Relaxed crystal structures

BaTeO2(SO4) (P-421m), relaxed in r2SCAN:
{"group": "P-42_1m", "cell": {"a": 5.195, "c": 11.24}, "sites": [["Ba", "2c", 0, 0.5, 0.1626], ["Te", "2c", 0, 0.5, 0.5434], ["S", "2c", 0, 0.5, 0.8564], ["O", "4e", 0.1623, 0.6623, 0.7784], ["O", "4e", 0.1925, 0.6925, 0.4328], ["O", "4e", 0.3368, 0.8368, 0.0667]]}

BaTeO2(SO4) (P21), relaxed in r2SCAN:
{"group": "P2_1", "cell": {"a": 8.794, "b": 5.174, "c": 13.042, "beta": 74.7}, "sites": [["Ba", "2a", 0.2795, 0.25, 0.2766], ["Ba", "2a", 0.7271, 0.2079, 0.4245], ["Te", "2a", 0.9485, 0.1899, 0.1033], ["Te", "2a", 0.366, 0.1225, 0.9623], ["S", "2a", 0.5187, 0.7662, 0.3179], ["S", "2a", 0.9923, 0.7053, 0.3716], ["O", "2a", 0.0699, 0.4487, 0.0078], ["O", "2a", 0.7533, 0.3405, 0.1125], ["O", "2a", 0.2184, 0.0554, 0.0912], ["O", "2a", 0.4797, 0.3574, 0.0531], ["O", "2a", 0.6857, 0.8231, 0.2716], ["O", "2a", 0.4277, 0.7617, 0.2366], ["O", "2a", 0.4956, 0.5126, 0.3739], ["O", "2a", 0.4495, 0.9713, 0.3972], ["O", "2a", 0.9906, 0.5009, 0.2915], ["O", "2a", 1.0057, 0.9652, 0.3226], ["O", "2a", 0.1305, 0.6582, 0.4136], ["O", "2a", 0.8431, 0.6914, 0.4572]]}

BaTeO2(SO4) (P1), relaxed in r2SCAN:
{"group": "P1", "cell": {"a": 7.53, "b": 5.229, "c": 15.107, "alpha": 90.61, "beta": 104.65, "gamma": 90.23}, "sites": [["Ba", "1a", 0.1877, 0.25, 0.1061], ["Ba", "1a", 0.65, 0.7455, 0.9187], ["Ba", "1a", 0.0942, 0.2519, 0.7938], ["Ba", "1a", 0.4113, 0.7161, 0.601], ["Te", "1a", 0.2954, 0.7371, 0.3072], ["Te", "1a", 0.7128, 0.8178, 0.2673], ["Te", "1a", 0.6749, 0.3185, 0.4414], ["Te", "1a", 0.089, 0.2433, 0.4075], ["S", "1a", 0.661, 0.2244, 0.0779], ["S", "1a", 0.1425, 0.7361, 0.9579], ["S", "1a", 0.5381, 0.2097, 0.7489], ["S", "1a", -0.0877, 0.7039, 0.6385], ["O", "1a", 0.5146, 0.1841, 0.9918], ["O", "1a", 0.5824, 0.1496, 0.1565], ["O", "1a", 0.8196, 0.0587, 0.0769], ["O", "1a", 0.7171, 0.495, 0.087], ["O", "1a", 0.2531, 0.7404, 0.0541], ["O", "1a", 0.2588, 0.7027, 0.8934], ["O", "1a", 0.039, 0.9779, 0.9393], ["O", "1a", 0.0102, 0.5177, 0.9462], ["O", "1a", 0.5419, 0.2072, 0.6512], ["O", "1a", 0.7205, 0.1733, 0.8115], ["O", "1a", 0.4153, -0.0033, 0.7626], ["O", "1a", 0.4579, 0.4554, 0.7698], ["O", "1a", -0.1529, 0.6186, 0.7183], ["O", "1a", 0.7567, 0.6595, 0.5538], ["O", "1a", -0.0429, 0.9763, 0.6469], ["O", "1a", 0.0749, 0.5532, 0.6319], ["O", "1a", 0.1418, 0.4653, 0.2583], ["O", "1a", 0.4612, 0.6584, 0.2327], ["O", "1a", 0.9597, 0.0228, 0.3118], ["O", "1a", 0.6028, 1.0498, 0.3392], ["O", "1a", 0.9181, 0.171, 0.4793], ["O", "1a", 0.2599, 0.0015, 0.4599], ["O", "1a", 0.7768, 0.5503, 0.3679], ["O", "1a", 0.4291, 0.5565, 0.4104]]}

BaTeO2(SO4) (P212121), relaxed in r2SCAN:
{"group": "P2_12_12_1", "cell": {"a": 9.184, "b": 4.912, "c": 14.717}, "sites": [["Ba", "4a", 0.3739, 0.199, 0.4185], ["Te", "4a", 0.8928, 0.8726, 0.3059], ["S", "4a", 0.644, 0.7462, 0.4768], ["O", "4a", 0.764, 0.6061, 0.4271], ["O", "4a", 0.502, 0.6869, 0.4328], ["O", "4a", 0.6451, 0.646, 0.5713], ["O", "4a", 0.6656, 1.0454, 0.4738], ["O", "4a", 0.0338, 0.0081, 0.2126], ["O", "4a", 0.2653, 0.3537, 0.2675]]}

BaTeO2(SO4) (P21), relaxed in r2SCAN:
{"group": "P2_1", "cell": {"a": 8.968, "b": 5.249, "c": 23.703, "beta": 97.4}, "sites": [["Ba", "2a", 0.5929, 0.25, 0.2362], ["Ba", "2a", 0.1236, 0.2215, 0.3024], ["Ba", "2a", 0.7753, 0.7154, 0.3919], ["Ba", "2a", 0.2979, 0.7118, 0.4517], ["Te", "2a", 0.1582, 0.1926, 0.135], ["Te", "2a", 0.5053, 0.1318, 0.0688], ["Te", "2a", 0.8126, 0.6248, 0.1034], ["Te", "2a", 0.1765, 0.7166, 0.0221], ["S", "2a", 0.8603, 0.765, 0.2513], ["S", "2a", 0.3644, 0.7184, 0.2827], ["S", "2a", 0.5277, 0.2106, 0.407], ["S", "2a", 0.0372, 0.2113, 0.4404], ["O", "2a", 0.2256, 0.4318, 0.0859], ["O", "2a", 0.0957, 0.9259, 0.0786], ["O", "2a", 0.9609, 0.31, 0.1349], ["O", "2a", 0.3789, 0.7926, 0.0357], ["O", "2a", 0.4409, 0.0662, 0.1379], ["O", "2a", 0.8554, 0.5434, 0.0287], ["O", "2a", 0.6545, 0.4009, 0.1127], ["O", "2a", 0.6729, 0.9128, 0.0641], ["O", "2a", 0.002, 0.8042, 0.2278], ["O", "2a", 0.7285, 0.7638, 0.2062], ["O", "2a", 0.8621, 0.5188, 0.2827], ["O", "2a", 0.839, 0.9747, 0.2919], ["O", "2a", 0.3211, 0.507, 0.2421], ["O", "2a", 0.3432, 0.9688, 0.2542], ["O", "2a", 0.5247, 0.6867, 0.3055], ["O", "2a", 0.2659, 0.7076, 0.3287], ["O", "2a", 0.3656, 0.2105, 0.3866], ["O", "2a", 0.6221, 0.2056, 0.3604], ["O", "2a", 0.5635, -0.017, 0.4438], ["O", "2a", 0.5644, 0.4414, 0.4425], ["O", "2a", 0.891, 0.2089, 0.4619], ["O", "2a", 0.1658, 0.2124, 0.4859], ["O", "2a", 0.049, -0.0166, 0.4036], ["O", "2a", 0.0464, 0.441, 0.4038]]}

BaTeO2(SO4) (P21), relaxed in r2SCAN:
{"group": "P2_1", "cell": {"a": 6.903, "b": 5.236, "c": 8.84, "beta": 96.5}, "sites": [["Ba", "2a", 0.2573, 0.25, 0.1349], ["Te", "2a", 0.8232, -0.1491, 0.436], ["S", "2a", 0.7586, 0.2455, 0.1255], ["O", "2a", 0.6219, 0.2628, 0.9825], ["O", "2a", 0.6439, 0.2068, 0.2564], ["O", "2a", 0.889, 0.0228, 0.1138], ["O", "2a", 0.8765, 0.4795, 0.1456], ["O", "2a", 1.0459, 0.0743, 0.4346], ["O", "2a", 0.2849, 0.4812, 0.4042]]}

BaTeO2(SO4) (P21), relaxed in r2SCAN:
{"group": "P2_1", "cell": {"a": 8.921, "b": 5.319, "c": 23.412, "beta": 82.17}, "sites": [["Ba", "2a", 0.419, 0.155, 0.2371], ["Ba", "2a", 0.8837, 0.1891, 0.299], ["Ba", "2a", 0.2253, 0.6829, 0.3919], ["Ba", "2a", 0.7026, 0.6869, 0.4501], ["Te", "2a", 0.064, 0.1953, 0.1326], ["Te", "2a", 0.4526, 0.124, 0.0673], ["Te", "2a", 0.7352, 0.5952, 0.1081], ["Te", "2a", 0.1584, 0.7208, 0.0194], ["S", "2a", 0.1626, 0.6364, 0.2446], ["S", "2a", 0.647, 0.6851, 0.2829], ["S", "2a", 0.4708, 0.1856, 0.4055], ["S", "2a", 0.9611, 0.1831, 0.4406], ["O", "2a", 0.1559, 0.4283, 0.0801], ["O", "2a", 0.0406, 0.9238, 0.077], ["O", "2a", 0.8591, 0.2902, 0.1279], ["O", "2a", 0.3529, 0.7833, 0.0346], ["O", "2a", 0.3184, 0.0784, 0.135], ["O", "2a", 0.8239, 0.5548, 0.0302], ["O", "2a", 0.5634, 0.3891, 0.1152], ["O", "2a", 0.6157, 0.9078, 0.0728], ["O", "2a", 0.0349, 0.5841, 0.212], ["O", "2a", 0.3098, 0.6256, 0.2083], ["O", "2a", 0.1426, 0.8882, 0.2729], ["O", "2a", 0.1601, 0.4416, 0.2911], ["O", "2a", 0.6833, 0.9027, 0.2437], ["O", "2a", 0.665, 0.448, 0.2494], ["O", "2a", 0.49, 0.7088, 0.3116], ["O", "2a", 0.7566, 0.6834, 0.3256], ["O", "2a", 0.6319, 0.1841, 0.3814], ["O", "2a", 0.3694, 0.1883, 0.3606], ["O", "2a", 0.4387, 0.412, 0.4426], ["O", "2a", 0.4371, 0.9597, 0.4425], ["O", "2a", 0.1037, 0.181, 0.4652], ["O", "2a", 0.8265, 0.1774, 0.4849], ["O", "2a", 0.9539, 0.4121, 0.4043], ["O", "2a", 0.9564, 0.9607, 0.4019]]}

BaSeO2(SO4) (P21), relaxed in r2SCAN:
{"group": "P2_1", "cell": {"a": 6.879, "b": 5.207, "c": 8.743, "beta": 94.7}, "sites": [["Ba", "2a", 0.2536, 0.25, 0.1318], ["Se", "2a", 0.8426, -0.0908, 0.4464], ["S", "2a", 0.7551, 0.2467, 0.1282], ["O", "2a", 0.6234, 0.2633, 0.9837], ["O", "2a", 0.6344, 0.2027, 0.2591], ["O", "2a", 0.8889, 0.0259, 0.1146], ["O", "2a", 0.8698, 0.484, 0.1492], ["O", "2a", 1.0431, 0.1044, 0.4326], ["O", "2a", 0.2632, 0.5128, 0.4072]]}

BaTeO2(SO4) (P21/c), relaxed in r2SCAN:
{"group": "P2_1/c", "cell": {"a": 18.258, "b": 7.107, "c": 8.902, "beta": 95.45}, "sites": [["Ba", "4e", 0.0787, 0.1589, 0.2013], ["Ba", "4e", 0.2216, 0.6551, 0.363], ["Te", "4e", 0.3597, 0.5053, 0.7242], ["Te", "4e", 0.4396, 0.6125, 0.0868], ["S", "4e", 0.0732, 0.6908, 0.0772], ["S", "4e", 0.2343, 0.1915, 0.4872], ["O", "4e", 0.0049, 0.6945, 0.5784], ["O", "4e", 0.074, 0.547, 0.1976], ["O", "4e", 0.0773, 0.6076, 0.9272], ["O", "4e", 0.1373, 0.6815, 0.6117], ["O", "4e", 0.1651, 0.1973, 0.9526], ["O", "4e", 0.2334, 0.1041, 0.6359], ["O", "4e", 0.2374, 0.0468, 0.3666], ["O", "4e", 0.2973, 0.6869, 0.6434], ["O", "4e", 0.2979, 0.1793, 0.982], ["O", "4e", 0.3811, 0.6738, 0.9021], ["O", "4e", 0.4433, 0.6097, 0.6352], ["O", "4e", 0.463, 0.1455, 0.462]]}

BaTeO2(SO4) (P21/c), relaxed in r2SCAN+rVV10:
{"group": "P2_1/c", "cell": {"a": 18.012, "b": 7.055, "c": 8.823, "beta": 95.36}, "sites": [["Ba", "4e", 0.0789, 0.1595, 0.1999], ["Ba", "4e", 0.2235, 0.6568, 0.3612], ["Te", "4e", 0.3609, 0.499, 0.7233], ["Te", "4e", 0.4395, 0.6148, 0.0885], ["S", "4e", 0.0736, 0.6908, 0.0782], ["S", "4e", 0.2356, 0.1916, 0.4831], ["O", "4e", 0.0048, 0.6923, 0.5793], ["O", "4e", 0.0746, 0.5486, 0.2017], ["O", "4e", 0.0769, 0.6034, 0.9279], ["O", "4e", 0.1388, 0.6811, 0.6101], ["O", "4e", 0.1659, 0.1938, 0.9524], ["O", "4e", 0.2356, 0.0993, 0.6316], ["O", "4e", 0.2366, 0.0492, 0.3581], ["O", "4e", 0.2993, 0.6844, 0.6397], ["O", "4e", 0.3008, 0.1809, 0.9773], ["O", "4e", 0.3806, 0.6732, 0.9013], ["O", "4e", 0.4461, 0.6043, 0.6349], ["O", "4e", 0.4621, 0.1464, 0.4645]]}

BaTeO2(SO4) (P21), relaxed in r2SCAN+rVV10:
{"group": "P2_1", "cell": {"a": 8.887, "b": 5.211, "c": 23.391, "beta": 97.41}, "sites": [["Ba", "2a", 0.5931, 0.25, 0.2339], ["Ba", "2a", 0.1224, 0.2223, 0.3008], ["Ba", "2a", 0.7758, 0.7126, 0.3914], ["Ba", "2a", 0.2987, 0.7092, 0.4512], ["Te", "2a", 0.1576, 0.1659, 0.1361], ["Te", "2a", 0.5008, 0.113, 0.0674], ["Te", "2a", 0.8128, 0.6073, 0.1037], ["Te", "2a", 0.1746, 0.6887, 0.0214], ["S", "2a", 0.8598, 0.7615, 0.25], ["S", "2a", 0.3637, 0.7176, 0.2815], ["S", "2a", 0.5284, 0.2082, 0.4062], ["S", "2a", 0.0381, 0.2081, 0.4401], ["O", "2a", 0.2246, 0.4062, 0.0857], ["O", "2a", 0.0934, 0.8981, 0.0792], ["O", "2a", 0.958, 0.2879, 0.1357], ["O", "2a", 0.3793, 0.767, 0.0356], ["O", "2a", 0.4365, 0.0437, 0.1377], ["O", "2a", 0.8558, 0.5245, 0.0279], ["O", "2a", 0.6504, 0.3858, 0.1127], ["O", "2a", 0.6729, 0.8982, 0.0629], ["O", "2a", 0.0028, 0.7947, 0.2257], ["O", "2a", 0.726, 0.7596, 0.2046], ["O", "2a", 0.8604, 0.516, 0.2827], ["O", "2a", 0.8401, 0.976, 0.2904], ["O", "2a", 0.32, 0.5078, 0.2394], ["O", "2a", 0.3438, 0.9715, 0.2533], ["O", "2a", 0.5249, 0.6832, 0.305], ["O", "2a", 0.2631, 0.7052, 0.3276], ["O", "2a", 0.365, 0.2083, 0.3852], ["O", "2a", 0.6246, 0.2031, 0.3594], ["O", "2a", 0.5639, -0.021, 0.4436], ["O", "2a", 0.565, 0.4402, 0.4425], ["O", "2a", 0.8914, 0.2051, 0.4625], ["O", "2a", 0.1689, 0.2085, 0.4858], ["O", "2a", 0.0491, -0.0204, 0.4025], ["O", "2a", 0.0465, 0.44, 0.4032]]}
